Relaxed structures from a DFT study of a vacancy of Te beside a vacancy of Te in the same plane in free-standing monolayer GaTe

They can include metastable forms and reference structures, such as a clean host or a free molecule. Learned potentials proposed many of the starting structures, and made any amorphous part.

A slab (Ga72Te70, charge -1, net moment 1 μB), relaxed in HSE06:
142
Lattice="24.5458 0 0 -12.2729 21.2573 0 0 0 21" pbc="T T F"
Te 0.065 2.246 7.754
Te -10.172 19.989 8.04
Te 4.088 2.379 8.145
Te -2.026 5.78 8.087
Te 10.169 19.967 8.05
Te 20.545 2.309 8.168
Te 1.947 5.938 8.188
Te -4.045 9.447 8.188
Te -0.039 9.477 8.166
Te 14.339 12.928 8.241
Te -6.117 12.978 8.226
Te -2.045 13.049 8.198
Te 2.031 12.998 8.23
Te 12.278 16.449 8.16
Te -8.163 16.495 8.192
Te 4.082 16.524 8.239
Te 8.151 16.456 8.198
Te -4.085 16.57 8.215
Te 0.009 16.579 8.235
Te -6.114 20.092 8.171
Te 6.132 20.051 8.205
Te 8.185 2.392 8.27
Te 12.312 2.392 8.311
Te 16.442 2.378 8.279
Te 6.088 5.913 8.289
Te 10.232 5.902 8.334
Te 14.378 5.898 8.335
Te 18.503 5.901 8.263
Te 4.054 9.413 8.257
Te 8.166 9.407 8.298
Te 12.288 9.4 8.304
Te 16.4 9.402 8.27
Te 6.11 12.936 8.254
Te 10.22 12.921 8.25
Te -2.03 20.119 8.252
Te 2.064 20.11 8.258
Ga 12.272 21.212 9.154
Ga -1.819 3.404 9.339
Ga 1.904 3.475 9.259
Ga -6.147 17.74 9.441
Ga 10.226 17.655 9.38
Ga 14.313 17.69 9.383
Ga 8.221 21.216 9.411
Ga -8.209 21.255 9.356
Ga 8.169 0.015 9.485
Ga 12.292 0.017 9.526
Ga 16.408 0.006 9.502
Ga 6.084 3.528 9.486
Ga 18.562 3.519 9.478
Ga 3.973 7.038 9.503
Ga 16.478 7.047 9.549
Ga -3.948 7.064 9.491
Ga -0.133 7.099 9.465
Ga -6.078 10.602 9.467
Ga 1.99 10.616 9.459
Ga 6.092 10.58 9.52
Ga 10.226 10.577 9.534
Ga 14.358 10.58 9.521
Ga -2.043 10.68 9.451
Ga -8.165 14.149 9.47
Ga 8.165 14.116 9.483
Ga 12.282 14.115 9.464
Ga -4.087 14.205 9.463
Ga -0.006 14.207 9.47
Ga 4.074 14.16 9.489
Ga -2.045 17.748 9.483
Ga 2.058 17.743 9.494
Ga 6.144 17.699 9.465
Ga 10.235 3.531 9.558
Ga 14.397 3.528 9.56
Ga 8.143 7.052 9.559
Ga 12.31 7.05 9.575
Ga 24.36 0.115 11.627
Ga -1.067 2.575 11.599
Ga 1.503 3.518 11.721
Ga 3.982 0.061 11.804
Ga 10.233 17.653 11.831
Ga 14.255 17.769 11.835
Ga 8.127 0.033 11.937
Ga 5.951 3.542 11.934
Ga 18.777 3.55 11.922
Ga -3.394 7.114 11.914
Ga -0.703 7.114 11.891
Ga -6.066 10.616 11.919
Ga 1.962 10.608 11.91
Ga -2.046 10.741 11.91
Ga 8.164 14.12 11.935
Ga 12.286 14.123 11.916
Ga -8.182 14.188 11.922
Ga -4.102 14.236 11.914
Ga -0.006 14.229 11.922
Ga 4.071 14.166 11.941
Ga 6.16 17.723 11.918
Ga -6.182 17.778 11.893
Ga -2.058 17.764 11.936
Ga 2.066 17.761 11.946
Ga 8.266 21.255 11.87
Ga 12.29 0.028 11.978
Ga 16.441 0.038 11.954
Ga 10.207 3.534 12.011
Ga 14.458 3.536 12.013
Ga 3.793 7.016 11.956
Ga 8.094 7.045 12.013
Ga 12.342 7.047 12.029
Ga 16.636 7.04 12.002
Ga 6.069 10.566 11.972
Ga 10.223 10.577 11.986
Ga 14.373 10.577 11.974
Te 3.73 2.425 12.995
Te 20.971 2.371 12.993
Te 1.533 5.851 13.021
Te -10.407 20.211 12.963
Te 18.874 5.927 13.109
Te -0.089 9.456 13.148
Te 8.199 16.503 13.142
Te 12.274 16.51 13.112
Te -8.238 16.596 13.12
Te 10.282 20.008 13.054
Te -6.254 20.149 13.125
Te 8.067 2.384 13.191
Te 12.324 2.384 13.23
Te 16.607 2.402 13.18
Te 5.942 5.888 13.192
Te 10.212 5.898 13.246
Te 14.481 5.905 13.234
Te 3.974 9.4 13.188
Te 8.14 9.422 13.234
Te 12.302 9.43 13.24
Te 16.461 9.429 13.21
Te -4.006 9.466 13.151
Te -6.122 13.01 13.157
Te 2.009 12.989 13.166
Te 6.103 12.955 13.193
Te 10.229 12.966 13.189
Te 14.341 12.97 13.182
Te -2.056 13.087 13.177
Te 4.106 16.545 13.177
Te -4.135 16.604 13.16
Te 0.002 16.59 13.181
Te -2.076 20.123 13.192
Te 2.094 20.122 13.203
Te 6.217 20.092 13.161

A slab (Ga72Te70, charge -2), relaxed in r2SCAN+rVV10:
142
Lattice="24.3866 0 0 -12.1933 21.1194 0 0 0 21" pbc="T T F"
Te 0.102 2.202 7.798
Te -10.076 19.835 7.935
Te 10.086 19.827 7.967
Te 4.046 2.389 8.132
Te -1.99 5.694 8.123
Te 8.09 16.339 8.147
Te 12.202 16.343 8.111
Te -6.082 19.976 8.143
Te 20.438 2.301 8.168
Te 8.135 2.382 8.247
Te 1.942 5.894 8.164
Te -4.004 9.359 8.184
Te -0.038 9.401 8.16
Te 4.033 9.353 8.219
Te 10.159 12.833 8.203
Te 14.256 12.837 8.202
Te -6.066 12.877 8.2
Te 2.015 12.913 8.199
Te 6.067 12.851 8.204
Te -2.031 12.963 8.172
Te -8.102 16.373 8.155
Te 4.052 16.42 8.204
Te -4.059 16.466 8.183
Te 0.007 16.475 8.207
Te 6.1 19.929 8.187
Te -2.019 19.993 8.226
Te 2.051 19.985 8.232
Te 12.24 2.377 8.291
Te 16.352 2.366 8.27
Te 6.051 5.872 8.262
Te 10.173 5.861 8.309
Te 14.298 5.854 8.318
Te 18.404 5.851 8.27
Te 8.119 9.343 8.261
Te 12.219 9.333 8.272
Te 16.308 9.33 8.251
Ga 12.216 20.988 9.152
Ga 4.004 0.011 9.319
Ga -10.159 17.594 9.335
Ga 10.154 17.554 9.321
Ga -1.756 3.305 9.433
Ga 1.897 3.469 9.379
Ga 1.985 10.542 9.435
Ga -2.023 10.609 9.438
Ga 8.112 14.02 9.438
Ga 12.208 14.029 9.42
Ga -8.103 14.052 9.442
Ga -4.059 14.117 9.439
Ga -0.006 14.116 9.446
Ga -6.115 17.636 9.408
Ga 6.11 17.586 9.431
Ga 8.201 21.078 9.394
Ga 8.107 0.019 9.463
Ga 12.211 0.015 9.508
Ga 16.308 0.004 9.488
Ga 6.034 3.499 9.474
Ga 10.169 3.504 9.54
Ga 18.471 3.478 9.49
Ga -3.885 6.988 9.504
Ga -0.109 7.027 9.467
Ga 3.944 6.992 9.481
Ga 8.088 7.003 9.533
Ga 16.387 6.992 9.543
Ga -6.021 10.52 9.455
Ga 6.055 10.514 9.482
Ga 10.165 10.508 9.499
Ga 14.276 10.509 9.496
Ga 4.051 14.069 9.455
Ga -2.036 17.637 9.459
Ga 2.045 17.631 9.469
Ga 14.314 3.498 9.55
Ga 12.238 7 9.555
Ga 24.103 0.155 11.559
Ga 3.902 0.086 11.747
Ga -0.99 2.544 11.686
Ga 10.148 17.535 11.748
Ga 20.423 0.012 11.835
Ga 1.321 3.563 11.795
Ga 12.211 14.037 11.845
Ga -6.156 17.681 11.834
Ga 14.149 17.702 11.762
Ga 8.056 0.041 11.89
Ga 12.202 0.028 11.935
Ga 16.332 0.036 11.914
Ga 5.871 3.516 11.896
Ga 18.682 3.514 11.91
Ga -3.325 7.045 11.901
Ga 3.775 7 11.909
Ga -0.655 7.065 11.877
Ga -6.016 10.543 11.881
Ga 1.964 10.549 11.86
Ga 6.038 10.51 11.908
Ga 10.162 10.509 11.925
Ga 14.288 10.508 11.923
Ga -2.03 10.685 11.87
Ga 8.107 14.021 11.863
Ga -8.129 14.104 11.867
Ga -0.007 14.145 11.873
Ga 4.049 14.08 11.882
Ga -4.079 14.157 11.865
Ga 6.124 17.609 11.859
Ga -2.053 17.656 11.887
Ga 2.051 17.652 11.896
Ga 10.131 3.509 11.967
Ga 14.369 3.508 11.977
Ga 8.037 6.997 11.961
Ga 12.267 6.998 11.983
Ga 16.544 6.988 11.969
Te -10.383 20.099 12.91
Te 3.675 2.425 12.962
Te 20.845 2.358 13.01
Te 1.583 5.905 13.042
Te 12.19 16.407 13.031
Te 10.187 19.825 13.017
Te 18.759 5.887 13.092
Te -3.968 9.402 13.119
Te -0.078 9.423 13.111
Te 3.973 9.368 13.143
Te -6.082 12.931 13.114
Te 2 12.918 13.117
Te 6.067 12.876 13.141
Te 10.167 12.884 13.126
Te 14.247 12.888 13.129
Te -2.047 13.02 13.138
Te 4.081 16.441 13.126
Te 8.142 16.376 13.076
Te -8.201 16.5 13.054
Te -4.121 16.51 13.112
Te -0.002 16.491 13.135
Te -6.243 20.035 13.064
Te -2.075 19.998 13.15
Te 6.174 19.958 13.113
Te 8.003 2.377 13.151
Te 12.24 2.37 13.194
Te 16.499 2.382 13.154
Te 5.907 5.861 13.151
Te 10.147 5.864 13.202
Te 14.391 5.866 13.201
Te 8.094 9.368 13.178
Te 12.227 9.371 13.19
Te 16.357 9.369 13.174
Te 2.072 19.991 13.166

A slab (Ga72Te70, charge +2), relaxed in HSE06:
142
Lattice="24.5458 0 0 -12.2729 21.2573 0 0 0 21" pbc="T T F"
Te 0.009 2.311 7.887
Te 4.169 2.345 7.996
Te 2.097 5.919 7.965
Te 0 9.494 8.013
Te 10.17 20.019 7.998
Te -10.222 20.053 8.005
Te 16.402 2.345 8.124
Te 20.513 2.318 8.114
Te 8.228 2.357 8.087
Te 12.311 2.356 8.119
Te 6.182 5.91 8.078
Te 10.262 5.898 8.109
Te 14.342 5.891 8.127
Te 18.407 5.87 8.085
Te 4.106 9.45 8.086
Te 8.204 9.444 8.096
Te 12.291 9.435 8.113
Te 16.372 9.433 8.128
Te -4.096 9.467 8.066
Te -6.145 12.997 8.111
Te -2.053 13.004 8.094
Te 2.045 12.993 8.091
Te 6.136 12.973 8.087
Te 10.236 12.975 8.092
Te 14.327 12.976 8.102
Te -8.188 16.531 8.096
Te -4.093 16.532 8.095
Te -0.004 16.533 8.099
Te 4.078 16.517 8.094
Te 8.161 16.496 8.069
Te 12.277 16.509 8.064
Te 6.117 20.048 8.085
Te -6.118 20.063 8.06
Te -2.036 20.072 8.1
Te 2.045 20.068 8.106
Te -2.037 5.816 8.26
Ga 2.031 3.482 9.054
Ga 0.062 7.121 9.162
Ga 12.239 21.188 9.213
Ga 6.182 3.538 9.305
Ga 18.466 3.502 9.348
Ga 4.127 7.079 9.29
Ga 20.422 7.105 9.261
Ga -2.046 10.644 9.31
Ga 2.055 10.636 9.317
Ga 6.165 10.627 9.348
Ga 8.185 14.149 9.343
Ga 0.002 14.18 9.35
Ga 4.102 14.163 9.348
Ga 12.277 14.162 9.346
Ga -6.14 17.712 9.343
Ga 6.132 17.685 9.342
Ga 10.216 17.675 9.298
Ga 14.301 17.722 9.319
Ga -8.183 21.234 9.263
Ga -4.086 21.248 9.341
Ga 8.172 21.188 9.34
Ga -1.944 3.384 9.43
Ga 10.266 3.538 9.365
Ga 14.356 3.527 9.381
Ga 8.226 7.093 9.353
Ga 12.296 7.083 9.376
Ga 16.376 7.07 9.371
Ga -6.145 10.646 9.357
Ga 10.247 10.627 9.361
Ga 14.319 10.629 9.372
Ga -4.101 14.184 9.359
Ga 16.347 14.182 9.364
Ga -2.049 17.712 9.357
Ga 2.045 17.706 9.36
Ga 0.006 21.246 9.368
Ga 4.093 21.228 9.366
Ga 2.406 3.717 11.482
Ga 0.473 7.373 11.564
Ga 4.051 0.003 11.714
Ga 24.338 0.113 11.672
Ga 22.966 2.321 11.67
Ga 20.006 7.351 11.665
Ga 10.266 3.54 11.819
Ga 14.376 3.523 11.835
Ga 18.542 3.491 11.797
Ga 6.205 3.562 11.762
Ga 4.188 7.115 11.756
Ga 8.232 7.101 11.807
Ga 12.293 7.087 11.83
Ga 16.346 7.086 11.833
Ga -2.052 10.649 11.762
Ga 6.172 10.63 11.802
Ga 10.247 10.633 11.816
Ga 14.31 10.639 11.826
Ga 2.085 10.657 11.78
Ga 18.355 10.691 11.818
Ga 8.184 14.148 11.797
Ga -4.107 14.193 11.811
Ga -0.004 14.18 11.802
Ga 4.102 14.161 11.801
Ga 12.278 14.172 11.8
Ga 16.322 14.222 11.818
Ga -6.161 17.73 11.796
Ga -2.058 17.716 11.811
Ga 2.041 17.707 11.814
Ga 6.127 17.679 11.797
Ga 10.211 17.659 11.75
Ga 14.247 17.804 11.776
Ga 8.153 21.149 11.807
Ga -0.002 21.247 11.821
Ga 4.093 21.233 11.819
Ga -4.108 21.251 11.795
Te -10.374 20.271 12.946
Te 20.635 2.297 13.035
Te 4.061 2.387 12.985
Te 2.022 5.84 13.016
Te 6.157 5.902 13.05
Te 4.094 9.432 13.048
Te 8.177 16.508 13.045
Te 12.262 16.546 13.038
Te -8.241 16.614 13.045
Te 10.221 20.003 13.024
Te -6.198 20.109 13.03
Te 8.189 2.359 13.058
Te 12.308 2.352 13.081
Te 16.463 2.35 13.065
Te 10.246 5.898 13.083
Te 14.34 5.89 13.097
Te 18.452 5.861 13.113
Te -0.011 9.432 13.068
Te 8.197 9.447 13.075
Te 12.282 9.445 13.087
Te 16.37 9.446 13.086
Te -4.083 9.481 13.093
Te -6.159 13.034 13.079
Te -2.051 12.977 13.052
Te 2.04 12.979 13.06
Te 6.136 12.973 13.067
Te 10.234 12.994 13.065
Te 14.313 12.999 13.08
Te -4.115 16.55 13.067
Te -0.012 16.528 13.069
Te 4.082 16.51 13.066
Te 6.117 20.03 13.08
Te -2.068 20.078 13.066
Te 2.041 20.067 13.079

A slab (Ga72Te70, charge +2), relaxed in HSE06:
142
Lattice="24.5458 0 0 -12.2729 21.2573 0 0 0 21" pbc="T T F"
Te -2.085 5.944 7.886
Te 4.132 2.343 8.016
Te 2.083 5.947 7.957
Te 18.327 5.887 7.988
Te -4.109 9.47 8
Te 0.025 9.534 7.985
Te 8.184 2.364 8.09
Te 12.25 2.365 8.095
Te 16.329 2.364 8.085
Te 20.446 2.442 8.111
Te 6.146 5.921 8.084
Te 10.21 5.918 8.084
Te 14.273 5.91 8.068
Te 4.117 9.49 8.074
Te 8.189 9.476 8.092
Te 12.262 9.469 8.09
Te 16.343 9.469 8.06
Te -6.144 12.995 8.093
Te -2.049 13.02 8.059
Te 2.064 13.04 8.087
Te 6.147 13.032 8.109
Te 10.225 13.02 8.113
Te 14.309 13.012 8.101
Te -8.182 16.53 8.115
Te -4.094 16.539 8.097
Te 0 16.55 8.102
Te 4.102 16.578 8.12
Te 8.179 16.567 8.128
Te 12.264 16.555 8.132
Te -10.214 20.067 8.067
Te -6.129 20.069 8.099
Te -2.049 20.078 8.103
Te 2.036 20.087 8.108
Te 6.141 20.123 8.126
Te 10.197 20.098 8.089
Te -0.072 2.414 8.255
Ga -0.059 7.115 9.046
Ga 2.104 3.584 9.158
Ga 20.37 7.096 9.208
Ga 20.447 0.079 9.349
Ga 6.15 3.552 9.318
Ga 10.224 3.562 9.349
Ga 14.29 3.559 9.342
Ga 18.344 3.577 9.337
Ga 4.102 7.124 9.284
Ga 8.194 7.118 9.345
Ga 12.253 7.106 9.341
Ga 16.324 7.101 9.293
Ga -2.065 10.644 9.258
Ga 14.311 10.642 9.343
Ga 18.407 10.617 9.313
Ga 2.063 10.675 9.302
Ga 6.164 10.67 9.35
Ga -4.097 14.174 9.342
Ga -0.007 14.186 9.34
Ga 12.274 21.224 9.267
Ga -8.172 21.252 9.313
Ga 8.189 0.004 9.354
Ga 12.264 0.01 9.363
Ga 16.339 0.022 9.368
Ga -2.128 3.714 9.424
Ga 10.235 10.653 9.359
Ga 4.105 14.215 9.365
Ga 8.191 14.199 9.378
Ga 12.274 14.177 9.374
Ga 16.363 14.158 9.365
Ga -10.219 17.706 9.361
Ga -6.131 17.705 9.363
Ga -2.05 17.717 9.361
Ga 2.037 17.733 9.371
Ga 10.218 17.738 9.373
Ga 6.14 17.759 9.384
Ga 0.34 7.324 11.472
Ga 2.535 3.818 11.557
Ga 21.675 4.558 11.663
Ga 20.448 6.849 11.667
Ga 16.308 7.104 11.746
Ga -2.063 10.596 11.709
Ga 12.28 20.74 11.671
Ga 8.186 0 11.806
Ga 12.262 0.007 11.818
Ga 16.342 0.019 11.821
Ga 20.475 0.148 11.798
Ga 6.182 3.569 11.78
Ga 10.221 3.564 11.802
Ga 14.281 3.559 11.796
Ga 18.3 3.58 11.805
Ga 8.199 7.124 11.799
Ga 12.251 7.106 11.795
Ga 4.163 7.162 11.751
Ga 18.45 10.53 11.77
Ga 14.32 10.638 11.797
Ga 2.092 10.681 11.759
Ga 6.173 10.672 11.804
Ga 10.239 10.651 11.814
Ga -4.093 14.147 11.796
Ga 16.385 14.116 11.819
Ga -0.016 14.166 11.794
Ga 4.105 14.214 11.819
Ga 8.191 14.195 11.832
Ga 12.278 14.164 11.828
Ga 14.342 17.642 11.822
Ga -6.128 17.695 11.816
Ga -2.053 17.708 11.815
Ga 2.032 17.725 11.824
Ga 10.214 17.703 11.835
Ga 6.145 17.778 11.838
Ga -8.171 21.245 11.766
Te -3.997 9.226 12.936
Te 20.486 2.559 13.034
Te 1.974 5.922 13.012
Te 6.122 5.923 13.045
Te 14.292 5.922 13.042
Te 18.34 5.942 13.023
Te 0.004 9.414 12.985
Te 16.368 9.437 13.034
Te 4.096 9.472 13.045
Te -6.098 12.903 13.045
Te -2.05 12.923 13.028
Te 4.068 2.368 13.066
Te 8.168 2.37 13.065
Te 12.246 2.374 13.067
Te 16.313 2.375 13.079
Te 10.209 5.921 13.066
Te 8.186 9.468 13.073
Te 12.277 9.459 13.062
Te 2.044 13.002 13.055
Te 6.137 13.016 13.083
Te 10.228 13.005 13.088
Te 14.323 12.985 13.082
Te -8.158 16.497 13.082
Te -4.091 16.508 13.071
Te -0.012 16.517 13.069
Te 12.272 16.544 13.089
Te 4.097 16.575 13.085
Te 8.176 16.565 13.102
Te -10.195 20.074 13.103
Te -6.152 20.085 13.056
Te -2.058 20.074 13.073
Te 2.034 20.085 13.082
Te 10.21 20.141 13.114
Te 6.175 20.174 13.067

A slab (Ga72Te70, charge +1, net moment 1 μB), relaxed in HSE06:
142
Lattice="24.5458 0 0 -12.2729 21.2573 0 0 0 21" pbc="T T F"
Te -2.094 5.958 7.866
Te 18.316 5.889 8.006
Te -4.111 9.478 8.021
Te 0.03 9.508 8.035
Te 4.109 2.334 8.088
Te -0.07 2.434 8.088
Te 8.171 2.357 8.142
Te 12.245 2.358 8.135
Te 16.321 2.358 8.11
Te 20.431 2.435 8.106
Te 2.064 5.899 8.061
Te 6.123 5.906 8.145
Te 10.195 5.91 8.143
Te 14.262 5.907 8.109
Te 4.112 9.455 8.142
Te 12.253 9.464 8.144
Te 16.336 9.47 8.098
Te -6.144 12.995 8.134
Te -2.039 13.011 8.095
Te 2.071 13.021 8.132
Te -4.085 16.53 8.135
Te 0.011 16.538 8.142
Te -10.197 20.082 8.126
Te -6.121 20.062 8.14
Te -2.041 20.071 8.144
Te 2.044 20.076 8.144
Te 6.146 20.113 8.148
Te 10.218 20.103 8.137
Te 8.18 9.461 8.159
Te 6.152 13.013 8.172
Te 10.224 13.013 8.172
Te 14.307 13.012 8.151
Te -8.18 16.535 8.158
Te 4.114 16.562 8.165
Te 8.195 16.565 8.18
Te 12.269 16.556 8.174
Ga -0.081 7.085 9.104
Ga 20.38 7.09 9.204
Ga 0.016 0.072 9.254
Ga 2.05 3.522 9.298
Ga 18.347 3.572 9.345
Ga -2.076 3.686 9.349
Ga 16.321 7.097 9.322
Ga -2.057 10.63 9.289
Ga 18.409 10.613 9.344
Ga 4.123 -0.002 9.388
Ga 12.271 0.001 9.398
Ga 16.351 0.016 9.392
Ga 20.453 0.083 9.362
Ga 6.124 3.536 9.383
Ga 10.211 3.547 9.396
Ga 14.287 3.55 9.374
Ga 4.074 7.086 9.374
Ga 8.165 7.095 9.406
Ga 12.241 7.096 9.388
Ga 6.147 10.646 9.415
Ga 10.224 10.644 9.415
Ga 14.306 10.641 9.387
Ga 2.062 10.654 9.354
Ga -8.181 14.165 9.406
Ga -4.086 14.165 9.376
Ga 0.003 14.173 9.379
Ga 4.107 14.2 9.414
Ga 8.191 14.199 9.433
Ga 12.272 14.186 9.422
Ga -10.219 17.721 9.405
Ga -6.122 17.704 9.402
Ga -2.041 17.709 9.397
Ga 2.049 17.722 9.406
Ga 6.15 17.759 9.421
Ga 10.235 17.753 9.424
Ga -4.082 21.252 9.398
Ga 0.295 7.222 11.538
Ga 21.746 4.536 11.598
Ga 20.484 6.825 11.658
Ga -2.042 10.572 11.738
Ga -12.166 21.087 11.697
Ga 16.367 0.015 11.845
Ga 20.507 0.159 11.808
Ga 1.949 3.308 11.764
Ga 6.113 3.528 11.838
Ga 10.209 3.543 11.848
Ga 14.288 3.549 11.827
Ga 18.32 3.576 11.811
Ga 4.058 7.051 11.834
Ga 12.243 7.094 11.841
Ga 16.319 7.097 11.774
Ga 18.461 10.516 11.799
Ga 2.092 10.649 11.81
Ga 14.318 10.636 11.84
Ga -4.076 14.132 11.828
Ga -0.002 14.148 11.832
Ga -2.038 17.698 11.85
Ga -8.13 21.254 11.843
Ga 12.279 -0.002 11.851
Ga 8.157 7.092 11.859
Ga 6.145 10.634 11.869
Ga 10.228 10.641 11.869
Ga -8.155 14.123 11.859
Ga 4.109 14.2 11.867
Ga 8.196 14.205 11.887
Ga 12.278 14.182 11.876
Ga -10.199 17.682 11.861
Ga -6.11 17.689 11.854
Ga 2.05 17.715 11.859
Ga 6.165 17.784 11.875
Ga 10.253 17.77 11.881
Ga -4.076 21.248 11.851
Te -3.987 9.202 12.947
Te 20.521 2.58 13.009
Te 1.902 5.759 12.993
Te 18.369 5.937 13.025
Te 0.006 9.375 13.005
Te 4.062 2.347 13.101
Te 8.162 2.357 13.099
Te 12.258 2.364 13.099
Te 16.334 2.374 13.095
Te 6.089 5.887 13.099
Te 10.201 5.905 13.106
Te 14.302 5.913 13.071
Te 4.072 9.418 13.093
Te 8.179 9.449 13.123
Te 16.374 9.431 13.062
Te 12.278 9.451 13.105
Te -6.089 12.893 13.071
Te -2.038 12.903 13.057
Te 2.049 12.984 13.097
Te 6.141 13.004 13.126
Te 10.233 13.005 13.133
Te 14.326 12.987 13.117
Te -8.151 16.502 13.113
Te -4.073 16.489 13.101
Te 0.004 16.506 13.099
Te 4.115 16.571 13.117
Te 8.204 16.593 13.134
Te 12.285 16.563 13.128
Te -10.193 20.096 13.108
Te -6.115 20.055 13.108
Te -2.036 20.062 13.105
Te 2.058 20.079 13.107
Te 6.205 20.184 13.088
Te 10.293 20.233 13.077

A slab (Ga72Te70, charge +1, net moment 1 μB), relaxed in HSE06:
142
Lattice="24.5458 0 0 -12.2729 21.2573 0 0 0 21" pbc="T T F"
Te 0.066 2.279 7.786
Te 4.122 2.354 8.117
Te 2.074 5.899 8.081
Te 0.01 9.508 8.109
Te 12.284 16.48 8.142
Te -10.175 20.006 8.052
Te 10.183 20.004 8.07
Te -6.1 20.064 8.144
Te 20.561 2.341 8.207
Te 8.208 2.363 8.214
Te 6.156 5.897 8.193
Te 10.251 5.888 8.241
Te 18.425 5.868 8.204
Te 4.1 9.438 8.198
Te 8.195 9.424 8.216
Te 12.29 9.416 8.232
Te 16.383 9.419 8.24
Te -4.075 9.455 8.173
Te -6.123 12.98 8.206
Te -2.037 13.019 8.189
Te 2.061 13.009 8.194
Te 6.14 12.967 8.197
Te 10.234 12.952 8.198
Te 14.337 12.953 8.201
Te -8.16 16.502 8.172
Te -4.074 16.539 8.194
Te 4.103 16.536 8.207
Te 8.171 16.49 8.17
Te 0.018 16.552 8.207
Te -2.019 20.087 8.212
Te 2.07 20.087 8.223
Te 6.15 20.068 8.191
Te 12.318 2.365 8.256
Te 16.436 2.358 8.253
Te -2.006 5.795 8.33
Te 14.348 5.884 8.256
Ga 1.967 3.459 9.244
Ga 12.283 21.228 9.175
Ga 0.054 7.126 9.263
Ga -8.176 21.231 9.346
Ga 6.129 3.523 9.429
Ga -4.071 7.075 9.353
Ga 4.09 7.056 9.409
Ga 2.059 10.646 9.418
Ga -2.029 10.655 9.401
Ga 8.191 14.145 9.445
Ga 12.282 14.142 9.436
Ga 0.017 14.193 9.448
Ga -6.133 17.72 9.427
Ga 6.161 17.71 9.448
Ga 10.238 17.674 9.38
Ga 14.32 17.692 9.38
Ga -4.085 21.247 9.448
Ga 8.219 21.217 9.434
Ga -1.805 3.301 9.463
Ga 10.249 3.526 9.494
Ga 14.379 3.521 9.511
Ga 18.523 3.499 9.474
Ga 8.194 7.068 9.474
Ga 12.291 7.065 9.5
Ga 16.394 7.058 9.488
Ga -6.125 10.63 9.456
Ga 6.151 10.615 9.457
Ga 10.239 10.606 9.472
Ga 14.326 10.611 9.479
Ga -4.087 14.189 9.451
Ga 4.116 14.178 9.455
Ga 16.365 14.163 9.451
Ga -2.034 17.725 9.46
Ga 2.067 17.724 9.469
Ga 0.024 21.25 9.488
Ga 4.128 21.238 9.484
Ga 24.396 0.053 11.663
Ga -0.973 2.529 11.698
Ga 1.624 3.469 11.722
Ga 0.439 7.378 11.671
Ga 4.027 0.017 11.794
Ga 20.051 7.348 11.755
Ga 10.237 17.668 11.832
Ga 14.269 17.755 11.833
Ga 8.152 0.001 11.901
Ga 20.53 0.017 11.894
Ga 6.021 3.524 11.88
Ga 10.219 3.524 11.949
Ga 18.693 3.485 11.921
Ga 4.083 7.056 11.87
Ga 8.175 7.064 11.927
Ga 16.368 7.071 11.948
Ga 6.149 10.614 11.91
Ga 10.233 10.608 11.925
Ga 14.316 10.62 11.932
Ga -2.036 10.675 11.852
Ga 2.088 10.674 11.879
Ga 18.372 10.681 11.915
Ga 8.19 14.149 11.899
Ga -4.097 14.206 11.903
Ga 0.012 14.201 11.901
Ga 4.121 14.189 11.907
Ga 12.279 14.15 11.889
Ga 16.339 14.204 11.904
Ga -6.16 17.747 11.881
Ga -2.046 17.735 11.913
Ga 2.069 17.732 11.923
Ga 6.174 17.731 11.903
Ga 0.017 21.254 11.94
Ga 4.148 21.253 11.936
Ga 14.414 3.516 11.965
Ga 12.283 7.065 11.953
Te 3.816 2.393 12.986
Te 20.921 2.404 13.021
Te -10.364 20.193 12.984
Te 1.942 5.816 13.089
Te 4.07 9.415 13.139
Te -2.042 13.003 13.144
Te 8.207 16.516 13.136
Te 12.278 16.523 13.112
Te -8.224 16.589 13.122
Te 10.277 20.024 13.078
Te -6.214 20.117 13.118
Te 8.101 2.361 13.15
Te 12.309 2.359 13.191
Te 16.544 2.368 13.169
Te 6.087 5.878 13.154
Te 10.22 5.89 13.197
Te 14.351 5.888 13.214
Te 18.493 5.87 13.213
Te 8.177 9.427 13.178
Te 12.281 9.434 13.194
Te 16.385 9.441 13.187
Te -4.06 9.489 13.18
Te -0.011 9.471 13.157
Te -6.143 13.028 13.168
Te 2.056 13.005 13.156
Te 6.141 12.973 13.165
Te 10.237 12.978 13.16
Te 14.323 12.988 13.168
Te 0.006 16.549 13.166
Te 4.122 16.546 13.163
Te -4.111 16.564 13.152
Te -2.064 20.092 13.17
Te 2.079 20.089 13.188
Te 6.209 20.094 13.165
